Relaxed structures from a DFT study of the intrinsic stacking fault on (111) in a random zinc-blende ZnSe0.25S0.75 alloy

They can include metastable forms and reference structures, such as a clean host or a free molecule. Learned potentials proposed many of the starting structures, and made any amorphous part.

The alloy (54 S, 18 Se and 72 Zn atoms), relaxed in r2SCAN:
144
Lattice="11.5773 -6.6842 0 0 13.3684 0 0 -2.2281 18.9248" pbc="T T T"
Zn 9.731 1.138 0.327
Zn 9.735 -5.616 0.377
Zn 3.827 -2.232 0.4
Zn 1.922 1.113 0.373
Zn 5.703 1.133 0.385
Zn 7.722 4.374 0.409
Zn 0.081 4.52 0.357
Zn 3.863 4.469 0.39
Zn 1.932 7.82 0.425
Zn 5.721 7.832 0.419
Zn 0.003 11.139 0.408
Zn 7.663 -2.272 0.451
S 3.843 -2.236 2.743
S 1.94 1.084 2.722
S 5.741 1.115 2.718
S 3.874 4.478 2.736
S 7.692 4.455 2.747
Se 9.65 -5.599 2.801
S 7.676 -2.231 2.781
Se 9.666 1.122 2.755
Se 0.039 4.473 2.788
S 1.968 7.825 2.775
S 5.759 7.817 2.764
S 0.021 11.129 2.755
Zn 3.831 2.244 3.446
Zn 1.938 -1.119 3.525
Zn 5.751 -1.1 3.473
Zn 7.635 2.247 3.477
Zn 5.784 5.591 3.509
Zn 7.646 -4.427 3.568
Zn 9.58 -1.156 3.613
Zn 0.084 2.187 3.609
Zn 9.647 5.453 3.561
Zn 2.019 5.633 3.598
Zn 0.081 8.941 3.585
Zn 3.869 8.935 3.566
S 7.726 -4.457 5.905
S 11.564 -4.453 5.943
S 1.898 -1.148 5.872
Se 5.779 -1.145 5.912
S 9.68 -1.146 5.948
Se 7.749 2.234 5.909
Se 3.798 2.252 5.877
S 9.664 5.546 5.895
S 1.937 5.607 5.94
S 5.775 5.635 5.853
S 0.042 8.904 5.923
S 3.855 8.903 5.915
Zn 11.575 -6.689 6.626
Zn 5.775 3.445 6.636
Zn 7.737 6.681 6.59
Zn 5.793 -3.44 6.727
Zn 9.638 -3.362 6.717
Zn 3.768 -0.032 6.716
Zn 1.843 3.407 6.741
Zn 9.746 3.366 6.726
Zn 0.007 6.693 6.704
Zn 3.859 6.7 6.711
Zn 1.942 10.018 6.693
Zn 7.786 -0.052 6.754
S 3.832 -0.021 9.043
Se 7.713 6.717 9.027
S 1.93 9.999 9.035
S 5.79 -3.341 9.064
S 9.647 -3.305 9.07
Se 0.022 -0.012 9.067
S 7.757 -0.043 9.082
S 11.574 -0.004 9.057
S 9.708 3.287 9.066
S 1.897 3.377 9.081
Se 5.762 3.354 9.05
S 3.827 6.716 9.061
Zn 5.795 1.019 9.747
Zn 3.843 -2.247 9.765
Zn 7.815 4.419 9.81
Zn 1.902 7.8 9.84
Zn 9.66 -5.483 9.905
Zn 7.713 -2.248 9.875
Zn 11.562 -2.206 9.867
Zn 9.66 1.084 9.872
Zn 1.993 1.17 9.88
Zn 3.778 4.52 9.87
Zn 5.716 7.834 9.877
Zn 0.028 11.059 9.9
S 9.672 -5.535 12.243
Se 3.84 -2.269 12.203
S 7.744 -2.251 12.23
Se 5.799 1.089 12.182
S 9.681 1.09 12.225
S 1.897 1.156 12.224
S 0.003 4.47 12.218
S 3.791 4.491 12.208
Se 7.758 4.475 12.235
S 1.9 7.783 12.195
S 5.778 7.805 12.216
S 0.01 11.127 12.244
Zn 5.844 -3.374 13.039
Zn 9.679 -3.322 13
Zn 0.004 -0.007 12.998
Zn 3.78 0.025 12.996
Zn 7.788 -0.038 13.034
Zn 1.906 3.36 13.03
Zn 5.703 3.39 12.952
Zn 0.012 6.67 13.017
Zn 3.839 6.708 12.959
Zn 7.725 6.781 13.011
Zn 9.721 3.285 13.052
Zn 1.868 9.959 13.055
S 9.673 -3.319 15.339
S 11.574 -6.696 15.353
S 5.808 -3.358 15.38
Se 3.842 -0.03 15.421
S 7.767 -0.009 15.378
S 11.557 0.006 15.372
S 1.887 3.337 15.383
Se 5.778 3.341 15.384
S 9.691 3.334 15.388
Se 3.845 6.705 15.4
S 7.739 6.733 15.353
S 1.9 10.003 15.398
Zn 9.668 -5.542 16.062
Zn 7.736 -2.239 16.082
Zn 11.573 -2.204 16.147
Zn 7.792 4.514 16.085
Zn 3.851 -2.34 16.191
Zn 1.854 1.141 16.201
Zn 5.867 1.059 16.22
Zn 9.658 1.122 16.176
Zn 3.774 4.421 16.244
Zn 1.841 7.821 16.22
Zn 5.86 7.825 16.217
Zn 0.011 11.151 16.166
Se 9.674 -5.555 18.497
S 3.827 -2.257 18.534
Se 7.707 -2.223 18.511
S 1.953 1.114 18.538
S 9.672 1.128 18.52
Se 7.707 4.446 18.52
S 0.056 4.489 18.49
S 0.044 11.111 18.51
S 5.776 1.108 18.557
S 3.824 4.459 18.575
S 1.91 7.798 18.559
S 5.751 7.804 18.557

The alloy (54 S, 18 Se and 72 Zn atoms), relaxed in r2SCAN:
144
Lattice="11.5773 -6.6842 0 0 13.3684 0 1.9296 1.114 18.9252" pbc="T T T"
Zn 9.731 1.144 0.322
Zn 1.92 1.111 0.368
Zn 5.704 1.136 0.383
Zn 7.719 4.374 0.411
Zn 0.081 4.516 0.359
Zn 3.862 4.468 0.393
Zn 11.582 4.454 0.406
Zn 1.933 7.82 0.421
Zn 5.72 7.833 0.421
Zn 9.735 7.756 0.385
Zn 3.828 11.137 0.394
Zn 7.664 -2.269 0.458
S 1.938 1.08 2.718
S 5.74 1.115 2.716
S 3.872 4.476 2.738
S 7.69 4.455 2.748
S 3.843 11.13 2.739
S 7.676 -2.23 2.786
Se 11.614 -2.214 2.79
Se 9.664 1.125 2.751
S 11.598 4.443 2.753
S 1.968 7.822 2.772
S 5.758 7.815 2.766
Se 9.649 7.77 2.807
Zn 3.828 2.241 3.443
Zn 5.749 -1.099 3.473
Zn 7.634 2.248 3.477
Zn 5.783 5.59 3.51
Zn 1.939 12.246 3.524
Zn 11.664 -4.499 3.611
Zn 9.581 -1.152 3.614
Zn 11.659 2.255 3.583
Zn 9.648 5.451 3.561
Zn 2.016 5.63 3.598
Zn 3.867 8.934 3.564
Zn 7.644 8.942 3.57
S 11.568 -4.453 5.944
Se 5.78 -1.144 5.912
S 9.68 -1.139 5.95
Se 7.748 2.24 5.908
S 11.622 2.22 5.921
Se 3.796 2.252 5.874
S 9.666 5.549 5.895
S 1.935 5.604 5.942
S 5.776 5.634 5.855
S 3.855 8.902 5.914
S 7.725 8.914 5.905
S 1.901 12.219 5.871
Zn 5.77 3.443 6.638
Zn 7.737 6.683 6.589
Zn 11.58 6.679 6.626
Zn 9.64 -3.36 6.707
Zn 3.769 -0.031 6.715
Zn 11.586 0.01 6.711
Zn 9.75 3.366 6.72
Zn 3.857 6.698 6.706
Zn 5.79 9.93 6.728
Zn 1.943 10.017 6.696
Zn 7.784 -0.045 6.754
Zn 1.846 3.407 6.751
S 3.834 -0.018 9.042
Se 7.712 6.716 9.025
S 1.931 9.997 9.038
S 9.651 -3.304 9.057
S 7.752 -0.035 9.083
S 11.577 -0.001 9.066
Se 5.754 3.347 9.053
S 9.712 3.284 9.059
S 1.903 3.374 9.093
S 3.822 6.709 9.055
Se 11.607 6.673 9.067
S 5.784 10.028 9.065
Zn 7.717 -2.246 9.85
Zn 5.788 1.016 9.769
Zn 7.813 4.409 9.788
Zn 3.838 11.131 9.769
Zn 11.563 -2.209 9.865
Zn 9.658 1.085 9.875
Zn 2.001 1.165 9.895
Zn 11.604 4.375 9.899
Zn 3.781 4.525 9.888
Zn 1.912 7.8 9.85
Zn 5.705 7.828 9.869
Zn 9.665 7.888 9.891
S 7.753 -2.251 12.198
S 11.58 -2.223 12.214
S 1.912 1.147 12.241
Se 5.785 1.082 12.209
S 9.675 1.088 12.229
S 11.583 4.445 12.243
S 3.804 4.503 12.23
Se 7.757 4.459 12.207
S 1.923 7.787 12.208
S 5.759 7.797 12.207
S 9.677 7.837 12.228
Se 3.831 11.125 12.207
Zn 7.722 6.771 12.942
Zn 9.668 -3.325 12.999
Zn 7.781 -0.057 13.034
Zn 11.598 -0.013 12.984
Zn 1.915 3.359 13.019
Zn 5.717 3.39 12.968
Zn 3.845 6.708 13.035
Zn 11.581 6.681 12.997
Zn 5.848 10.001 12.973
Zn 3.78 0.024 13.086
Zn 9.713 3.292 13.053
Zn 1.868 9.971 13.053
S 9.673 -3.306 15.343
S 11.601 0.015 15.328
S 3.823 -0.007 15.42
S 7.738 -0.024 15.377
S 1.923 3.339 15.366
Se 5.771 3.317 15.403
S 9.694 3.325 15.391
S 3.82 6.685 15.386
Se 7.721 6.691 15.377
S 11.609 6.684 15.351
S 1.895 10.025 15.397
Se 5.785 10.044 15.411
Zn 11.59 -2.201 16.065
Zn 9.666 1.092 16.081
Zn 9.727 7.854 16.1
Zn 7.8 -2.207 16.219
Zn 5.787 1.011 16.189
Zn 1.922 1.13 16.166
Zn 7.793 4.405 16.212
Zn 3.788 4.487 16.201
Zn 11.577 4.478 16.172
Zn 1.92 7.812 16.155
Zn 5.713 7.761 16.246
Zn 3.77 11.164 16.206
Se 11.6 -2.212 18.5
S 1.966 1.085 18.51
S 5.759 1.087 18.533
Se 9.638 1.119 18.511
S 3.883 4.455 18.538
S 11.599 4.478 18.518
S 1.983 7.827 18.495
Se 9.639 7.79 18.528
S 7.686 -2.222 18.559
S 7.704 4.453 18.551
S 5.756 7.799 18.577
S 3.84 11.14 18.552

The alloy (54 S, 18 Se and 72 Zn atoms), relaxed in r2SCAN:
144
Lattice="11.5773 -6.6842 0 0 13.3684 0 -1.9296 1.114 18.9251" pbc="T T T"
Zn 9.73 1.143 0.313
Zn 9.739 -5.619 0.379
Zn 7.66 -2.268 0.447
Zn 1.916 1.115 0.377
Zn 5.705 1.132 0.384
Zn 7.723 4.369 0.412
Zn 0.085 4.516 0.36
Zn 3.858 4.47 0.402
Zn 1.935 7.823 0.421
Zn 5.717 7.836 0.423
Zn -0.001 11.139 0.403
Zn 3.831 11.138 0.399
S 1.939 1.083 2.724
S 5.741 1.113 2.717
Se 9.666 1.123 2.744
S 3.873 4.477 2.744
S 7.693 4.451 2.749
S 3.845 11.131 2.743
S 7.675 -2.231 2.778
Se 0.041 4.472 2.791
S 1.97 7.825 2.773
S 5.759 7.816 2.767
Se 9.653 7.767 2.803
S 0.021 11.129 2.751
Zn 3.831 2.242 3.446
Zn 5.753 -1.101 3.475
Zn 7.637 2.243 3.476
Zn 5.787 5.59 3.511
Zn 1.938 12.247 3.524
Zn 9.578 -1.154 3.609
Zn 0.085 2.187 3.612
Zn 9.648 5.45 3.561
Zn 2.018 5.634 3.601
Zn 0.08 8.94 3.58
Zn 3.868 8.935 3.567
Zn 7.647 8.94 3.566
S 7.725 -4.459 5.903
Se 5.78 -1.146 5.914
S 9.673 -1.143 5.946
S -0.011 2.234 5.944
Se 7.749 2.232 5.907
Se 3.798 2.254 5.877
S 9.664 5.547 5.895
S 1.937 5.607 5.943
S 5.777 5.633 5.855
S 0.04 8.907 5.918
S 3.854 8.903 5.916
S 1.9 12.223 5.872
Zn 5.777 3.441 6.635
Zn 7.738 6.681 6.594
Zn -0.002 13.366 6.622
Zn 9.636 -3.361 6.71
Zn 3.771 -0.029 6.715
Zn 1.845 3.408 6.749
Zn 9.744 3.366 6.724
Zn 0.003 6.694 6.695
Zn 3.861 6.7 6.71
Zn 5.793 9.927 6.728
Zn 1.94 10.019 6.692
Zn 7.781 -0.05 6.766
S 3.84 -0.016 9.041
Se 5.769 3.345 9.05
S -0.009 6.68 9.046
Se 7.716 6.713 9.032
S 1.93 10.001 9.034
S 5.791 -3.343 9.064
S 9.645 -3.309 9.062
Se 0.022 -0.009 9.062
S 7.749 -0.037 9.097
S 9.701 3.288 9.064
S 1.902 3.373 9.09
S 3.834 6.713 9.059
Zn 5.788 1.024 9.784
Zn 7.809 4.416 9.821
Zn 1.902 7.793 9.819
Zn 3.847 11.13 9.757
Zn 9.661 -5.483 9.907
Zn 7.717 -2.249 9.87
Zn 9.662 1.087 9.872
Zn 1.997 1.157 9.881
Zn -0.021 4.478 9.853
Zn 3.793 4.515 9.866
Zn 5.721 7.833 9.884
Zn 0.019 11.062 9.889
S 9.673 -5.536 12.247
S 7.758 -2.251 12.222
S 1.898 1.127 12.224
Se 5.781 1.104 12.229
S 9.69 1.096 12.226
S -0.009 4.467 12.202
S 3.818 4.484 12.202
Se 7.747 4.474 12.249
S 1.897 7.768 12.171
S 5.788 7.81 12.225
S -0.011 11.13 12.23
Se 3.844 11.12 12.192
Zn 1.908 3.354 12.946
Zn 3.837 6.704 12.936
Zn 5.846 -3.355 13.018
Zn 9.683 -3.332 13.02
Zn 7.796 -0.037 13.013
Zn 5.712 3.404 13.045
Zn 0.014 6.66 13.017
Zn 7.738 6.777 13.029
Zn 1.862 9.957 12.973
Zn -0.006 13.356 13.012
Zn 3.769 0.019 13.071
Zn 9.71 3.29 13.067
S 7.749 0.015 15.349
S 5.821 -3.307 15.357
S 9.653 -3.342 15.367
S 3.85 -0.014 15.402
Se 1.922 3.312 15.387
S 5.81 3.35 15.386
S 9.631 3.341 15.406
S -0.034 6.673 15.374
Se 3.861 6.684 15.371
S 7.754 6.709 15.374
Se 1.906 10.028 15.409
S -0.023 13.353 15.371
Zn 7.74 -2.204 16.077
Zn 5.798 1.107 16.059
Zn 7.717 4.484 16.148
Zn 5.861 7.856 16.114
Zn 9.666 -5.554 16.155
Zn 3.927 -2.212 16.201
Zn 1.907 1.016 16.206
Zn 9.653 1.125 16.157
Zn 3.922 4.41 16.237
Zn -0.058 4.483 16.197
Zn 1.851 7.748 16.246
Zn -0.083 11.174 16.219
Se 7.744 -2.215 18.508
S 1.892 1.091 18.543
Se 5.777 1.121 18.498
S 0.028 4.455 18.535
S 7.739 4.475 18.503
S -1.87 7.827 18.496
Se 5.774 7.787 18.538
S 3.822 11.146 18.549
S -1.885 14.451 18.502
S 3.84 4.453 18.567
S 1.897 7.798 18.577
S -0.018 11.146 18.559

The alloy (54 S, 18 Se and 72 Zn atoms), relaxed in r2SCAN:
144
Lattice="11.5773 -6.6842 0 0 13.3684 0 1.9296 1.114 18.9251" pbc="T T T"
Zn 9.728 1.128 0.341
Zn 7.658 -2.279 0.448
Zn 1.912 1.115 0.369
Zn 5.714 1.146 0.389
Zn 7.721 4.361 0.405
Zn 11.581 4.44 0.41
Zn 0.069 4.507 0.37
Zn 3.874 4.484 0.378
Zn 9.715 7.74 0.383
Zn 1.944 7.83 0.397
Zn 5.733 7.846 0.445
Zn 3.837 11.154 0.392
S 1.937 1.082 2.72
S 5.744 1.122 2.719
S 7.691 4.45 2.744
S 3.877 4.482 2.726
S 3.846 11.138 2.737
S 7.674 -2.233 2.779
Se 11.612 -2.217 2.797
Se 9.665 1.12 2.767
S 11.602 4.438 2.756
S 1.973 7.826 2.757
S 5.764 7.82 2.779
Se 9.644 7.764 2.805
Zn 3.828 2.248 3.438
Zn 5.753 -1.095 3.471
Zn 7.636 2.248 3.487
Zn 5.787 5.589 3.509
Zn 1.939 12.248 3.525
Zn 11.658 -4.504 3.611
Zn 9.576 -1.16 3.618
Zn 11.665 2.251 3.585
Zn 9.649 5.445 3.558
Zn 2.019 5.635 3.586
Zn 3.866 8.94 3.56
Zn 7.649 8.944 3.579
S 11.562 -4.454 5.945
Se 5.779 -1.142 5.91
Se 7.748 2.236 5.918
S 11.624 2.22 5.923
Se 3.797 2.257 5.87
S 9.664 5.543 5.892
S 1.936 5.607 5.931
S 5.776 5.631 5.854
S 3.852 8.906 5.91
S 7.725 8.91 5.912
S 1.9 12.222 5.874
S 9.676 -1.148 5.953
Zn 5.772 3.442 6.644
Zn 7.738 6.677 6.591
Zn 11.574 6.678 6.625
Zn 9.637 -3.365 6.722
Zn 3.77 -0.026 6.712
Zn 11.584 0.006 6.7
Zn 1.842 3.409 6.74
Zn 9.751 3.364 6.726
Zn 3.858 6.7 6.699
Zn 5.789 9.931 6.723
Zn 1.943 10.02 6.699
Zn 7.784 -0.051 6.76
S 3.84 -0.008 9.04
S 3.826 6.715 9.047
Se 7.715 6.708 9.027
S 1.937 10.004 9.042
S 9.643 -3.311 9.075
S 7.757 -0.042 9.089
S 11.574 -0.006 9.053
Se 5.76 3.349 9.06
S 9.717 3.286 9.067
S 1.898 3.378 9.081
Se 11.596 6.676 9.066
S 5.784 10.028 9.059
Zn 5.801 1.019 9.769
Zn 7.818 4.408 9.802
Zn 1.904 7.796 9.826
Zn 3.849 11.142 9.761
Zn 7.705 -2.251 9.863
Zn 11.558 -2.209 9.858
Zn 9.663 1.085 9.869
Zn 1.992 1.167 9.868
Zn 11.61 4.384 9.897
Zn 3.778 4.526 9.863
Zn 5.714 7.83 9.857
Zn 9.654 7.88 9.91
S 7.735 -2.26 12.211
S 11.568 -2.222 12.204
S 1.901 1.141 12.206
Se 5.794 1.096 12.206
S 9.692 1.087 12.217
S 11.595 4.446 12.236
S 3.8 4.497 12.197
Se 7.752 4.464 12.222
S 1.899 7.778 12.177
S 5.784 7.807 12.189
S 9.651 7.826 12.246
Se 3.848 11.14 12.195
Zn 5.72 5.602 12.943
Zn 3.833 8.833 12.946
Zn 11.573 -4.43 12.984
Zn 9.644 -1.136 12.977
Zn 7.798 2.183 13.048
Zn 11.597 2.226 13.01
Zn 3.796 2.282 12.956
Zn 1.893 5.586 12.998
Zn 9.728 5.614 13.031
Zn 7.704 8.903 13.008
Zn 1.882 12.308 13.032
Zn 5.854 -1.172 13.081
S 11.563 -4.465 15.329
S 9.626 -1.135 15.322
S 1.888 5.582 15.348
S 5.82 -1.12 15.42
Se 3.843 2.225 15.39
S 7.754 2.205 15.384
S 11.572 2.23 15.357
Se 5.806 5.581 15.385
S 9.688 5.557 15.374
Se 3.853 8.932 15.379
S 7.736 8.939 15.357
S 1.904 12.264 15.381
Zn 11.549 -2.242 16.058
Zn 9.668 1.077 16.078
Zn 9.643 7.793 16.077
Zn 7.736 -2.235 16.186
Zn 1.844 1.083 16.189
Zn 5.86 1.091 16.193
Zn 7.8 4.41 16.177
Zn 11.591 4.443 16.169
Zn 3.783 4.512 16.223
Zn 1.867 7.771 16.177
Zn 5.864 7.859 16.236
Zn 3.849 11.233 16.193
S 7.677 -2.224 18.54
Se 11.594 -2.229 18.496
S 1.954 1.071 18.529
S 5.765 1.112 18.538
Se 9.638 1.111 18.513
S 7.706 4.453 18.527
S 11.602 4.454 18.52
S 1.982 7.818 18.514
Se 9.62 7.773 18.516
S 3.854 11.158 18.543
S 3.884 4.464 18.556
S 5.786 7.824 18.57

The alloy (54 S, 18 Se and 72 Zn atoms), relaxed in r2SCAN:
144
Lattice="11.5773 -6.6842 0 0 13.3684 0 -1.9296 1.114 18.9241" pbc="T T T"
Zn 9.744 1.124 0.334
Zn 0.09 4.501 0.348
Zn 9.741 -5.625 0.394
Zn 7.658 -2.271 0.449
Zn 1.904 1.12 0.387
Zn 5.695 1.147 0.374
Zn 7.723 4.362 0.401
Zn 3.843 4.485 0.407
Zn 1.943 7.818 0.421
Zn 5.712 7.849 0.415
Zn 0.017 11.125 0.397
Zn 3.823 11.151 0.4
S 1.934 1.087 2.731
S 5.739 1.12 2.711
S 7.691 4.447 2.743
S 3.867 4.484 2.744
S 0.027 11.125 2.748
S 3.841 11.138 2.742
S 7.673 -2.234 2.779
Se 9.668 1.118 2.761
Se 0.04 4.467 2.782
S 1.972 7.825 2.771
S 5.755 7.82 2.76
Se 9.65 7.764 2.813
Zn 3.83 2.246 3.444
Zn 1.936 -1.119 3.53
Zn 5.751 -1.095 3.47
Zn 7.635 2.243 3.48
Zn 5.787 5.592 3.504
Zn 9.58 -1.163 3.61
Zn 0.081 2.188 3.62
Zn 9.649 5.442 3.555
Zn 2.011 5.635 3.6
Zn 0.084 8.939 3.585
Zn 3.868 8.94 3.564
Zn 7.643 8.94 3.568
S 5.778 5.634 5.85
S 7.726 -4.459 5.905
Se 5.78 -1.141 5.909
S 9.678 -1.149 5.948
Se 7.749 2.235 5.912
Se 3.799 2.257 5.876
S 9.666 5.541 5.891
S 1.935 5.606 5.941
S 0.046 8.903 5.922
S 3.855 8.907 5.913
S 1.902 12.222 5.877
S -0.013 2.231 5.95
Zn 5.776 3.445 6.642
Zn 7.74 6.679 6.59
Zn -0.003 13.36 6.624
Zn 9.636 -3.364 6.72
Zn 3.771 -0.025 6.716
Zn 1.843 3.408 6.746
Zn 9.751 3.363 6.725
Zn 0.004 6.69 6.703
Zn 3.86 6.701 6.699
Zn 5.793 9.931 6.724
Zn 1.942 10.018 6.698
Zn 7.785 -0.051 6.757
S 3.839 -0.005 9.043
S 3.824 6.718 9.047
Se 7.716 6.711 9.027
S 1.931 10 9.041
S 5.786 -3.337 9.06
S 9.644 -3.312 9.073
S 7.756 -0.041 9.087
S 9.717 3.285 9.066
S 1.895 3.375 9.086
Se 5.761 3.356 9.059
S -0.006 6.674 9.055
Se 0.02 13.354 9.064
Zn 3.844 11.14 9.749
Zn 5.802 1.026 9.766
Zn 7.821 4.41 9.801
Zn 1.9 7.792 9.829
Zn 9.661 -5.49 9.906
Zn 7.711 -2.249 9.864
Zn 9.662 1.083 9.867
Zn 1.987 1.165 9.875
Zn -0.02 4.472 9.865
Zn 3.773 4.529 9.861
Zn 5.713 7.832 9.857
Zn 0.031 11.065 9.904
S 9.667 -5.546 12.241
S 7.753 -2.259 12.213
S 1.889 1.141 12.214
Se 5.799 1.108 12.203
S 9.7 1.086 12.215
S -0.006 4.459 12.213
S 3.789 4.501 12.193
Se 7.763 4.466 12.221
S 1.892 7.772 12.18
S 5.783 7.806 12.189
S 0.016 11.129 12.246
Se 3.835 11.137 12.18
Zn 3.786 2.285 12.945
Zn 5.719 5.589 12.925
Zn 3.823 8.833 12.937
Zn 5.847 -1.177 13.031
Zn 1.879 -1.059 13.041
Zn 9.663 -1.127 12.997
Zn 7.816 2.184 13.048
Zn -0.009 2.261 13.016
Zn 1.886 5.584 13.02
Zn 9.732 5.622 13.046
Zn 0.018 8.91 13.021
Zn 7.72 8.891 12.987
S 7.765 -4.454 15.331
S 9.665 -1.114 15.346
S 5.805 -1.135 15.362
S -0.027 2.237 15.37
Se 3.825 2.23 15.374
S 7.786 2.202 15.385
Se 5.8 5.549 15.361
S 1.874 5.584 15.376
S 9.693 5.572 15.394
S -0.006 8.919 15.37
Se 3.827 8.932 15.37
S 1.898 12.27 15.392
Zn 7.739 -2.235 16.072
Zn 5.861 1.081 16.088
Zn 5.86 7.848 16.131
Zn 3.848 -2.135 16.19
Zn 1.835 1.089 16.202
Zn 9.689 1.09 16.153
Zn -0.017 4.444 16.161
Zn 7.805 4.414 16.173
Zn 3.773 4.512 16.229
Zn 1.853 7.772 16.21
Zn 9.654 7.791 16.157
Zn 0.012 11.124 16.185
Se 7.741 -2.226 18.506
S 1.877 1.107 18.543
Se 5.778 1.123 18.521
S 0.034 4.446 18.513
S 7.753 4.454 18.523
S -1.859 7.815 18.497
S 9.688 7.758 18.507
S 0 11.131 18.536
S 3.808 11.165 18.543
S 3.817 4.474 18.562
S 1.901 7.805 18.552
Se 5.775 7.787 18.554

The alloy (54 S, 18 Se and 72 Zn atoms), relaxed in r2SCAN:
144
Lattice="11.5773 -6.6842 0 0 13.3684 0 0 -2.2281 18.9251" pbc="T T T"
Zn 9.737 1.124 0.332
Zn 9.732 -5.633 0.372
Zn 3.825 -2.204 0.378
Zn 1.907 1.117 0.39
Zn 5.707 1.152 0.388
Zn 7.725 4.359 0.411
Zn 0.076 4.507 0.352
Zn 3.859 4.482 0.372
Zn 1.93 7.819 0.432
Zn 5.728 7.839 0.423
Zn 0.005 11.124 0.41
Zn 7.669 -2.267 0.465
S 3.841 -2.228 2.729
S 1.935 1.083 2.733
S 5.742 1.12 2.718
S 7.691 4.447 2.747
S 3.873 4.48 2.722
Se 9.648 -5.605 2.798
S 7.678 -2.231 2.791
Se 9.667 1.118 2.759
Se 0.037 4.469 2.784
S 1.968 7.824 2.778
S 5.762 7.816 2.766
S 0.022 11.125 2.757
Zn 3.83 2.249 3.44
Zn 1.938 -1.122 3.529
Zn 5.749 -1.097 3.47
Zn 7.637 2.244 3.485
Zn 5.784 5.588 3.504
Zn 7.648 -4.43 3.571
Zn 9.583 -1.158 3.62
Zn 0.077 2.186 3.613
Zn 9.647 5.448 3.56
Zn 2.017 5.628 3.592
Zn 0.081 8.939 3.59
Zn 3.87 8.942 3.555
S 5.776 5.633 5.85
S 7.727 -4.458 5.907
S 11.561 -4.452 5.945
S 1.9 -1.147 5.876
Se 5.779 -1.141 5.909
Se 7.749 2.237 5.916
Se 3.797 2.257 5.872
S 9.664 5.546 5.894
S 1.935 5.605 5.934
S 0.044 8.906 5.927
S 3.856 8.907 5.906
S 9.679 -1.145 5.955
Zn 11.575 -6.689 6.625
Zn 5.773 3.445 6.641
Zn 7.737 6.679 6.592
Zn 5.792 -3.436 6.722
Zn 9.636 -3.363 6.721
Zn 3.77 -0.025 6.714
Zn 1.842 3.408 6.743
Zn 9.749 3.367 6.728
Zn 0.008 6.693 6.703
Zn 3.857 6.702 6.696
Zn 1.946 10.019 6.697
Zn 7.784 -0.05 6.759
S 3.839 -0.011 9.041
S 3.822 6.713 9.045
Se 7.715 6.707 9.03
S 1.938 9.999 9.04
S 5.788 -3.337 9.058
S 9.643 -3.309 9.074
Se 0.02 -0.012 9.065
S 7.756 -0.041 9.089
S 11.574 -0.007 9.055
S 9.715 3.287 9.068
S 1.894 3.374 9.083
Se 5.759 3.352 9.057
Zn 3.849 -2.231 9.759
Zn 5.8 1.022 9.763
Zn 7.816 4.407 9.807
Zn 1.904 7.794 9.834
Zn 5.71 7.831 9.849
Zn 9.659 -5.487 9.905
Zn 7.71 -2.248 9.87
Zn 11.557 -2.21 9.862
Zn 9.663 1.084 9.866
Zn 1.991 1.165 9.874
Zn 3.773 4.525 9.862
Zn 0.035 11.063 9.896
S 9.661 -5.538 12.24
S 7.747 -2.253 12.22
Se 3.842 -2.234 12.192
S 11.57 -2.219 12.209
S 1.899 1.144 12.212
Se 5.794 1.104 12.198
S 9.698 1.084 12.214
S 3.791 4.498 12.195
Se 7.752 4.461 12.227
S 1.896 7.776 12.186
S 5.777 7.809 12.178
S 0.023 11.122 12.235
Zn 5.712 5.604 12.929
Zn 7.703 -4.474 12.984
Zn 1.881 -1.058 13.033
Zn 9.661 -1.127 13.003
Zn 7.808 2.17 13.046
Zn -0.001 2.264 12.999
Zn 3.797 2.285 12.96
Zn 1.889 5.585 13.014
Zn 9.737 5.618 13.013
Zn 3.829 8.83 12.957
Zn 0.015 8.905 13.023
Zn 5.847 -1.167 13.056
S 7.73 -4.454 15.327
S 11.568 -4.442 15.349
S 1.9 -1.096 15.382
S 5.805 -1.115 15.39
S 9.658 -1.118 15.353
Se 3.849 2.232 15.395
S 7.77 2.175 15.382
S 11.563 2.221 15.374
S 1.883 5.585 15.367
Se 5.791 5.582 15.366
S 9.703 5.564 15.353
Se 3.839 8.922 15.394
Zn 9.647 -5.57 16.062
Zn 7.734 -2.243 16.08
Zn 11.568 -2.235 16.142
Zn 7.801 4.405 16.082
Zn 3.845 -2.136 16.184
Zn 1.85 1.091 16.195
Zn 5.862 1.088 16.19
Zn 9.674 1.088 16.172
Zn 3.778 4.518 16.236
Zn 1.851 7.767 16.212
Zn 5.86 7.851 16.237
Zn 0.017 11.118 16.163
Se 9.664 -5.569 18.5
S 3.822 -2.211 18.532
Se 7.705 -2.223 18.515
S 1.951 1.105 18.536
S 5.772 1.12 18.535
S 9.677 1.111 18.522
Se 7.703 4.426 18.52
S 0.061 4.477 18.49
S 0.045 11.092 18.511
S 3.828 4.482 18.57
S 1.916 7.791 18.555
S 5.754 7.818 18.574
